Relaxed surfaces of FeAs3 (Im-3)

Miller indices refer to the conventional cell with roughly a = 8.2 Å. A slab's termination, or an adsorbate's site, needn't be the most stable one. Unless it was free, the lattice is the bulk crystal's, which may come from another functional.

A (100) slab with H added as an adsorbate (48 As, 16 Fe and 1 H atoms), relaxed in RPBE with the first 34 atoms held:
65
Lattice="8.4004 0 0 0 8.4004 0 0 0 30.9408" pbc="T T F"
As 0 2.787 6.723
As 0 5.625 6.722
As 2.835 0.006 7.243
As 5.565 0.005 7.243
As 4.2 2.957 7.468
As 4.2 5.455 7.466
Fe 2.066 2.077 7.882
Fe 6.334 2.077 7.882
Fe 2.066 6.334 7.882
Fe 6.334 6.333 7.882
As 1.451 4.206 8.738
As 6.949 4.205 8.738
As 0 1.238 8.859
As 0 7.173 8.858
As 2.924 1.331 10.019
As 5.477 1.331 10.019
As 2.924 7.079 10.02
As 5.477 7.079 10.019
As 1.351 4.205 11.364
As 7.05 4.205 11.364
As 0 1.272 11.494
As 0 7.138 11.494
Fe 2.104 2.114 12.117
Fe 6.296 2.114 12.117
Fe 2.104 6.296 12.117
Fe 6.296 6.296 12.116
As 4.2 2.936 12.888
As 4.2 5.474 12.888
As 2.868 0.005 12.951
As 5.533 0.005 12.951
As 1.283 2.88 14.22
As 7.117 2.88 14.221
As 1.283 5.53 14.22
As 7.117 5.53 14.22
As 2.875 0.005 15.494
As 5.515 0.005 15.497
As 4.198 2.937 15.534
As 4.198 5.474 15.534
Fe 2.105 2.119 16.324
Fe 6.29 2.117 16.324
Fe 2.105 6.291 16.324
Fe 6.29 6.294 16.323
As 8.399 1.274 16.877
As 8.399 7.137 16.877
As 1.38 4.205 17.106
As 7.03 4.205 17.107
As 2.949 1.331 18.42
As 5.514 1.344 18.436
As 2.949 7.079 18.42
As 5.514 7.067 18.436
As 0.003 1.233 19.533
As 0.003 7.176 19.533
As 1.319 4.204 19.734
As 7.083 4.205 19.718
Fe 2.048 2.059 20.578
Fe 6.36 2.083 20.569
Fe 2.048 6.349 20.579
Fe 6.359 6.326 20.568
As 4.203 2.967 20.921
As 4.203 5.441 20.919
As 2.866 0.004 21.178
As 5.504 0.005 21.421
As 8.393 2.508 21.732
As 8.392 5.901 21.732
H 5.496 0.002 22.964

A (100) slab with H added as an adsorbate (48 As, 16 Fe and 1 H atoms, net moment 0.2 μB), relaxed in RPBE with the first 34 atoms held:
65
Lattice="8.4004 0 0 0 8.4004 0 0 0 30.9408" pbc="T T F"
As 0 2.787 6.723
As 0 5.625 6.722
As 2.835 0.006 7.243
As 5.565 0.005 7.243
As 4.2 2.957 7.468
As 4.2 5.455 7.466
Fe 2.066 2.077 7.882
Fe 6.334 2.077 7.882
Fe 2.066 6.334 7.882
Fe 6.334 6.333 7.882
As 1.451 4.206 8.738
As 6.949 4.205 8.738
As 0 1.238 8.859
As 0 7.173 8.858
As 2.924 1.331 10.019
As 5.477 1.331 10.019
As 2.924 7.079 10.02
As 5.477 7.079 10.019
As 1.351 4.205 11.364
As 7.05 4.205 11.364
As 0 1.272 11.494
As 0 7.138 11.494
Fe 2.104 2.114 12.117
Fe 6.296 2.114 12.117
Fe 2.104 6.296 12.117
Fe 6.296 6.296 12.116
As 4.2 2.936 12.888
As 4.2 5.474 12.888
As 2.868 0.005 12.951
As 5.533 0.005 12.951
As 1.283 2.88 14.22
As 7.117 2.88 14.221
As 1.283 5.53 14.22
As 7.117 5.53 14.22
As 2.856 0.009 15.486
As 5.544 0.005 15.492
As 4.202 2.937 15.549
As 4.202 5.472 15.55
Fe 2.105 2.116 16.327
Fe 6.299 2.113 16.327
Fe 2.104 6.297 16.322
Fe 6.297 6.295 16.327
As 0.004 1.273 16.931
As 0 7.136 16.929
As 1.354 4.206 17.056
As 7.053 4.205 17.066
As 2.925 1.343 18.409
As 5.484 1.344 18.42
As 2.922 7.097 18.405
As 5.475 7.091 18.407
As 0.009 1.225 19.585
As 8.395 7.159 19.594
As 1.369 4.201 19.698
As 7.05 4.193 19.692
Fe 2.073 6.338 20.548
Fe 2.074 2.076 20.564
Fe 6.359 2.07 20.571
Fe 6.35 6.298 20.615
As 4.166 5.408 20.828
As 4.22 2.929 20.976
As 2.862 0.004 21.192
As 5.582 0.007 21.177
As 0.017 2.712 21.751
As 0.053 5.663 21.768
H 5.87 5.633 21.936

A (100) slab with Cl added as an adsorbate (48 As, 1 Cl and 16 Fe atoms), relaxed in RPBE with the first 34 atoms held:
65
Lattice="8.4004 0 0 0 8.4004 0 0 0 30.9408" pbc="T T F"
As 0 2.787 6.723
As 0 5.625 6.722
As 2.835 0.006 7.243
As 5.565 0.005 7.243
As 4.2 2.957 7.468
As 4.2 5.455 7.466
Fe 2.066 2.077 7.882
Fe 6.334 2.077 7.882
Fe 2.066 6.334 7.882
Fe 6.334 6.333 7.882
As 1.451 4.206 8.738
As 6.949 4.205 8.738
As 0 1.238 8.859
As 0 7.173 8.858
As 2.924 1.331 10.019
As 5.477 1.331 10.019
As 2.924 7.079 10.02
As 5.477 7.079 10.019
As 1.351 4.205 11.364
As 7.05 4.205 11.364
As 0 1.272 11.494
As 0 7.138 11.494
Fe 2.104 2.114 12.117
Fe 6.296 2.114 12.117
Fe 2.104 6.296 12.117
Fe 6.296 6.296 12.116
As 4.2 2.936 12.888
As 4.2 5.474 12.888
As 2.868 0.005 12.951
As 5.533 0.005 12.951
As 1.283 2.88 14.22
As 7.117 2.88 14.221
As 1.283 5.53 14.22
As 7.117 5.53 14.22
As 2.865 0.005 15.491
As 5.524 0.005 15.494
As 4.199 2.939 15.546
As 4.199 5.473 15.546
Fe 2.107 2.115 16.326
Fe 6.291 2.111 16.328
Fe 2.107 6.296 16.327
Fe 6.291 6.3 16.329
As 0.001 1.27 16.934
As 0.001 7.141 16.935
As 1.35 4.205 17.08
As 7.057 4.205 17.086
As 2.946 1.331 18.429
As 2.946 7.08 18.43
As 5.504 1.345 18.453
As 5.503 7.066 18.454
As 0.008 1.236 19.579
As 0.008 7.174 19.58
As 1.375 4.206 19.718
As 7.036 4.205 19.699
Fe 2.066 2.07 20.566
Fe 6.36 2.094 20.557
Fe 2.065 6.342 20.568
Fe 6.362 6.315 20.559
As 4.212 2.962 20.939
As 4.213 5.448 20.936
As 2.851 0.005 21.187
As 5.562 0.004 21.387
As 0.009 2.693 21.724
As 0.008 5.719 21.728
Cl 5.636 0.004 23.659

A (100) slab (48 As and 16 Fe atoms), relaxed in RPBE with the first 34 atoms held:
64
Lattice="8.4004 0 0 0 8.4004 0 0 0 30.9408" pbc="T T F"
As 0 2.787 6.723
As 0 5.625 6.722
As 2.835 0.006 7.243
As 5.565 0.005 7.243
As 4.2 2.957 7.468
As 4.2 5.455 7.466
Fe 2.066 2.077 7.882
Fe 6.334 2.077 7.882
Fe 2.066 6.334 7.882
Fe 6.334 6.333 7.882
As 1.451 4.206 8.738
As 6.949 4.205 8.738
As 0 1.238 8.859
As 0 7.173 8.858
As 2.924 1.331 10.019
As 5.477 1.331 10.019
As 2.924 7.079 10.02
As 5.477 7.079 10.019
As 1.351 4.205 11.364
As 7.05 4.205 11.364
As 0 1.272 11.494
As 0 7.138 11.494
Fe 2.104 2.114 12.117
Fe 6.296 2.114 12.117
Fe 2.104 6.296 12.117
Fe 6.296 6.296 12.116
As 4.2 2.936 12.888
As 4.2 5.474 12.888
As 2.868 0.005 12.951
As 5.533 0.005 12.951
As 1.283 2.88 14.22
As 7.117 2.88 14.221
As 1.283 5.53 14.22
As 7.117 5.53 14.22
As 2.863 0.005 15.49
As 5.536 0.005 15.489
As 4.2 2.937 15.552
As 4.2 5.473 15.551
Fe 2.106 2.114 16.326
Fe 6.296 2.114 16.326
Fe 2.106 6.296 16.326
Fe 6.296 6.296 16.326
As 0.003 1.271 16.948
As 0.002 7.139 16.949
As 1.354 4.205 17.072
As 7.051 4.205 17.074
As 2.927 1.332 18.426
As 5.48 1.331 18.427
As 2.927 7.079 18.426
As 5.48 7.08 18.428
As 0.002 1.238 19.585
As 0.002 7.173 19.586
As 1.423 4.206 19.709
As 6.979 4.206 19.704
Fe 2.067 2.075 20.565
Fe 6.341 2.076 20.565
Fe 2.068 6.336 20.564
Fe 6.34 6.336 20.565
As 4.203 2.959 20.973
As 4.203 5.453 20.978
As 2.842 0.005 21.199
As 5.568 0.006 21.201
As 0.002 2.772 21.73
As 0.002 5.639 21.73
